Relaxed structures from a DFT study of a free-standing (101) film of 10 cation layers cut from tetragonal (P42/nmc) Hf0.5Zr0.5O2; indexed on a 3.6 × 3.6 × 5.2 Å cell, Hf and Zr in alternate planes, bare

They can include metastable forms, forms that only their symmetry keeps from distorting, and reference structures, such as a clean host or a free molecule. Many lattices were held, and may come from another functional. Learned potentials proposed many of the starting structures, and made any amorphous part.

A film (20 Hf, 80 O and 20 Zr atoms), relaxed in r2SCAN+rVV10:
120
Lattice="7.1594 0 0 3.5797 6.2971 0 0 0 42.1" pbc="T T F"
O 3.585 0.236 6.992
O 7.164 0.236 6.992
O 5.365 3.729 7.182
O 8.945 3.729 7.182
Hf 3.576 4.649 7.819
Hf 7.156 4.649 7.818
Zr 1.775 1.412 7.9
Zr 5.355 1.412 7.9
O 3.572 2.321 8.483
O 7.151 2.321 8.483
O 5.37 5.83 8.725
O 8.949 5.83 8.725
O 3.579 4.44 9.883
O 7.158 4.44 9.883
O 1.783 1.672 10.13
O 5.363 1.671 10.13
Hf 3.573 2.556 10.723
Hf 7.153 2.556 10.723
Zr 5.366 5.673 10.78
Zr 8.946 5.673 10.78
O 3.575 0.261 11.364
O 7.155 0.261 11.364
O 5.367 3.774 11.613
O 8.947 3.774 11.613
O 3.577 2.361 12.805
O 7.157 2.361 12.805
O 5.366 5.924 13.107
O 8.945 5.924 13.108
Hf 3.576 0.496 13.683
Hf 7.156 0.496 13.683
Zr 5.366 3.627 13.697
Zr 8.946 3.627 13.697
O 3.576 4.49 14.291
O 7.156 4.49 14.291
O 1.787 1.745 14.563
O 5.366 1.745 14.563
O 3.577 0.312 15.745
O 7.157 0.312 15.745
O 5.366 3.891 16.046
O 8.946 3.891 16.046
Zr 1.787 1.59 16.635
Zr 5.367 1.59 16.635
Hf 3.577 4.744 16.628
Hf 7.156 4.744 16.628
O 3.577 2.452 17.229
O 7.156 2.452 17.229
O 5.366 6.008 17.508
O 8.946 6.008 17.508
O 3.577 4.568 18.688
O 7.157 4.568 18.688
O 1.787 1.857 18.992
O 5.366 1.857 18.992
Hf 3.576 2.705 19.576
Hf 7.156 2.705 19.576
Zr 5.366 5.851 19.578
Zr 8.946 5.851 19.578
O 3.576 0.416 20.173
O 7.156 0.416 20.173
O 5.367 3.973 20.455
O 8.946 3.973 20.455
O 3.577 2.534 21.635
O 7.157 2.534 21.635
O 5.367 6.119 21.939
O 8.946 6.119 21.939
Hf 3.577 0.67 22.522
Hf 7.157 0.67 22.522
Zr 5.367 3.816 22.525
Zr 8.947 3.816 22.525
O 3.577 4.679 23.12
O 7.157 4.679 23.12
O 1.787 1.938 23.402
O 5.367 1.938 23.402
O 3.578 0.499 24.581
O 7.157 0.499 24.581
O 5.367 4.082 24.882
O 8.947 4.082 24.882
Zr 1.787 1.776 25.473
Zr 5.367 1.776 25.473
Hf 3.577 4.931 25.464
Hf 7.157 4.931 25.464
O 3.577 2.643 26.066
O 7.156 2.643 26.066
O 5.367 6.194 26.344
O 8.947 6.194 26.344
O 3.578 4.761 27.525
O 7.157 4.761 27.525
O 1.787 2.041 27.82
O 5.367 2.041 27.82
Hf 3.577 2.894 28.4
Hf 7.157 2.894 28.4
Zr 5.367 6.025 28.418
Zr 8.946 6.025 28.418
O 3.577 0.61 29.006
O 7.157 0.61 29.006
O 5.368 4.144 29.281
O 8.947 4.144 29.281
O 3.579 2.731 30.474
O 7.158 2.731 30.474
O 5.367 6.273 30.747
O 8.947 6.273 30.747
Hf 3.577 0.848 31.319
Hf 7.156 0.848 31.319
Zr 5.366 3.956 31.374
Zr 8.946 3.956 31.374
O 3.576 4.865 31.974
O 7.156 4.865 31.974
O 1.79 2.064 32.212
O 5.37 2.064 32.212
O 3.581 0.681 33.37
O 7.161 0.681 33.37
O 5.366 4.217 33.604
O 8.946 4.217 33.604
Hf 3.574 5.098 34.169
Hf 7.153 5.098 34.169
Zr 1.789 1.858 34.299
Zr 5.369 1.858 34.299
O 3.578 2.833 34.915
O 7.158 2.833 34.915
O 5.374 6.258 35.108
O 8.954 6.258 35.108
